Relaxed surfaces of HfSi (Pnma)

Miller indices refer to the conventional cell with roughly a = 6.9 Å, b = 3.8 Å, c = 5.2 Å. A slab's termination, or an adsorbate's site, needn't be the most stable one. Unless it was free, the lattice is the bulk crystal's, which may come from another functional.

A (210) slab with C added as an adsorbate (1 C, 12 Hf and 12 Si atoms), relaxed in RPBE with the first 12 atoms held:
25
Lattice="5.2796 0 0 0 10.3204 0 0 0 20.9771" pbc="T T F"
Si 4.518 1.818 6.137
Si 3.401 6.978 6.137
Hf 4.627 4.48 6.543
Hf 3.293 9.64 6.543
Si 1.931 5.145 6.833
Si 0.709 10.305 6.833
Hf 1.962 2.413 6.993
Hf 0.678 7.573 6.993
Si 3.334 4.172 8.812
Si 4.586 9.333 8.812
Hf 4.633 1.732 8.991
Hf 3.287 6.892 8.991
Hf 1.991 9.927 9.485
Si 1.956 2.313 9.641
Hf 0.684 4.795 9.588
Si 0.691 7.503 9.684
Hf 3.374 4.115 11.438
Hf 4.583 9.322 11.487
Si 4.392 6.637 11.552
Si 3.357 1.397 11.661
Hf 0.708 2.305 11.974
C 1.381 4.522 11.982
Hf 1.797 6.973 12.021
Si 1.868 9.852 12.319
Si 0.074 5.067 13.216

A (210) slab with C added as an adsorbate (1 C, 12 Hf and 12 Si atoms), relaxed in RPBE with the first 12 atoms held:
25
Lattice="5.2796 0 0 0 10.3204 0 0 0 20.9771" pbc="T T F"
Si 4.518 1.818 6.137
Si 3.401 6.978 6.137
Hf 4.627 4.48 6.543
Hf 3.293 9.64 6.543
Si 1.931 5.145 6.833
Si 0.709 10.305 6.833
Hf 1.962 2.413 6.993
Hf 0.678 7.573 6.993
Si 3.334 4.172 8.812
Si 4.586 9.333 8.812
Hf 4.633 1.732 8.991
Hf 3.287 6.892 8.991
Hf 0.659 4.803 9.503
Hf 1.986 9.958 9.466
Si 1.922 2.359 9.672
Si 0.705 7.516 9.66
Si 3.302 1.352 11.511
Hf 4.612 9.296 11.476
Hf 3.389 4.122 11.58
Si 4.598 6.609 11.56
Hf 2.012 7.24 11.935
Hf 0.643 2.089 12.047
Si 1.884 9.866 12.351
Si 0.833 4.83 12.467
C 4.853 3.608 13.056

A (210) slab with C added as an adsorbate (1 C, 12 Hf and 12 Si atoms), relaxed in RPBE with the first 12 atoms held:
25
Lattice="5.2796 0 0 0 10.3204 0 0 0 20.9771" pbc="T T F"
Si 4.518 1.818 6.137
Si 3.401 6.978 6.137
Hf 4.627 4.48 6.543
Hf 3.293 9.64 6.543
Si 1.931 5.145 6.833
Si 0.709 10.305 6.833
Hf 1.962 2.413 6.993
Hf 0.678 7.573 6.993
Si 3.334 4.172 8.812
Si 4.586 9.333 8.812
Hf 4.633 1.732 8.991
Hf 3.287 6.892 8.991
Hf 1.98 9.942 9.464
Hf 0.69 4.775 9.558
Si 0.672 7.513 9.622
Si 1.971 2.337 9.685
Hf 3.553 4.034 11.544
Hf 4.568 9.256 11.471
Si 3.329 1.292 11.623
C 0.055 5.376 11.706
Si 4.156 6.748 11.836
Hf 0.673 1.806 11.945
Hf 1.608 6.974 11.971
Si 1.871 9.716 12.311
Si 1.075 4.261 12.773

A (210) slab (12 Hf and 12 Si atoms), relaxed in RPBE with the first 12 atoms held:
24
Lattice="5.2796 0 0 0 10.3204 0 0 0 20.9771" pbc="T T F"
Si 4.518 1.818 6.137
Si 3.401 6.978 6.137
Hf 4.627 4.48 6.543
Hf 3.293 9.64 6.543
Si 1.931 5.145 6.833
Si 0.709 10.305 6.833
Hf 1.962 2.413 6.993
Hf 0.678 7.573 6.993
Si 3.334 4.172 8.812
Si 4.586 9.333 8.812
Hf 4.633 1.732 8.991
Hf 3.287 6.892 8.991
Hf 0.648 4.793 9.485
Hf 1.992 9.953 9.485
Si 1.946 2.354 9.664
Si 0.694 7.514 9.664
Hf 3.319 4.11 11.484
Hf 4.601 9.271 11.484
Si 3.348 1.378 11.644
Si 4.571 6.539 11.644
Hf 0.652 2.042 11.932
Hf 1.987 7.202 11.932
Si 0.763 4.706 12.339
Si 1.877 9.866 12.338
